Relaxed crystal structures

PbS (Cmcm), relaxed in r2SCAN:
{"group": "Cmcm", "cell": {"a": 4.165, "b": 12.002, "c": 4.271}, "sites": [["Pb", "4c", 0, 0.3697, 0.25], ["S", "4c", 0, 0.1463, 0.25]]}

PbS (R3m), relaxed in r2SCAN:
{"group": "R3m", "cell": {"a": 24.785, "c": 4.235}, "sites": [["Pb", "18c", 0.214, 0.2577, 0], ["Pb", "9b", 0.8605, 0.1395, 0.8646], ["S", "18c", 0.9431, 0.7136, 0.408], ["S", "9b", 0.1313, 0.8687, 0.4667]]}

PbS (P21/m), relaxed in r2SCAN:
{"group": "P2_1/m", "cell": {"a": 19.315, "b": 4.176, "c": 11.868, "beta": 120.19}, "sites": [["Pb", "2e", 0.074, 0.25, 0.1603], ["Pb", "2e", 0.1743, 0.75, 0.9557], ["Pb", "2e", 0.3189, 0.25, 0.2729], ["Pb", "2e", 0.4284, 0.75, 0.0629], ["Pb", "2e", 0.5624, 0.25, 0.4021], ["S", "2e", 0.0448, 0.25, 0.9163], ["S", "2e", 0.2039, 0.75, 0.2039], ["S", "2e", 0.2912, 0.25, 0.0332], ["S", "2e", 0.4579, 0.75, 0.3378], ["S", "2e", 0.5393, 0.25, 0.159]]}

PbS (P21/m), relaxed in r2SCAN:
{"group": "P2_1/m", "cell": {"a": 15.402, "b": 4.116, "c": 17.744, "beta": 122.92}, "sites": [["Pb", "2e", 0.0733, 0.75, 0.9373], ["Pb", "2e", 0.2502, 0.25, 0.1598], ["Pb", "2e", 0.4064, 0.75, 0.0332], ["Pb", "2e", 0.5744, 0.25, 0.2747], ["Pb", "2e", 0.5853, 0.25, 0.6164], ["S", "2e", 0.1022, 0.75, 0.1015], ["S", "2e", 0.2232, 0.25, 0], ["S", "2e", 0.4367, 0.75, 0.2195], ["S", "2e", 0.5495, 0.25, 0.1092], ["S", "2e", 0.5485, 0.25, 0.4394]]}

PbS (P21/m), relaxed in r2SCAN:
{"group": "P2_1/m", "cell": {"a": 12.778, "b": 4.129, "c": 17.675, "beta": 96.29}, "sites": [["Pb", "2e", 0.0914, 0.25, 0.0876], ["Pb", "2e", 0.0869, 0.25, 0.4223], ["Pb", "2e", 0.0836, 0.25, 0.7525], ["Pb", "2e", 0.2421, 0.75, 0.92], ["Pb", "2e", 0.4254, 0.25, 0.0833], ["S", "2e", 0.0694, 0.25, 0.9239], ["S", "2e", 0.0524, 0.25, 0.2558], ["S", "2e", 0.0502, 0.25, 0.5869], ["S", "2e", 0.2619, 0.75, 0.0708], ["S", "2e", 0.4049, 0.25, 0.9313]]}

PbS (P21/m), relaxed in r2SCAN:
{"group": "P2_1/m", "cell": {"a": 16.069, "b": 3.962, "c": 17.803, "beta": 91.35}, "sites": [["Pb", "2e", 0.0683, 0.25, 0.9201], ["Pb", "2e", 0.0689, 0.25, 0.5848], ["Pb", "2e", 0.0649, 0.25, 0.2537], ["Pb", "2e", 0.2368, 0.25, 0.0838], ["Pb", "2e", 0.3987, 0.75, 0.9457], ["S", "2e", 0.0501, 0.25, 0.0837], ["S", "2e", 0.0463, 0.25, 0.7495], ["S", "2e", 0.0431, 0.25, 0.4178], ["S", "2e", 0.2213, 0.75, -0.0169], ["S", "2e", 0.4134, 0.25, 0.0463]]}

PbS (R3m), relaxed in r2SCAN:
{"group": "R3m", "cell": {"a": 30.374, "c": 3.911}, "sites": [["Pb", "18c", 0.2355, 0.2751, 0], ["Pb", "9b", 0.8454, 0.1546, 0.8424], ["S", "18c", 0.9364, 0.6771, 0.8379], ["S", "9b", 0.1442, 0.8558, 0.0074]]}

PbS (P21/m), relaxed in r2SCAN:
{"group": "P2_1/m", "cell": {"a": 17.278, "b": 3.968, "c": 17.831, "beta": 109.65}, "sites": [["Pb", "2e", 0.0745, 0.25, 0.9472], ["Pb", "2e", 0.0678, 0.25, 0.6004], ["Pb", "2e", 0.9423, 0.75, 0.7389], ["Pb", "2e", 0.2403, 0.25, 0.8309], ["Pb", "2e", 0.3998, 0.75, 0.0208], ["S", "2e", 0.053, 0.25, 0.7676], ["S", "2e", 0.9598, 0.75, 0.9015], ["S", "2e", 0.9582, 0.75, 0.5699], ["S", "2e", 0.2252, 0.75, 0.9254], ["S", "2e", 0.4138, 0.25, 0.9252]]}
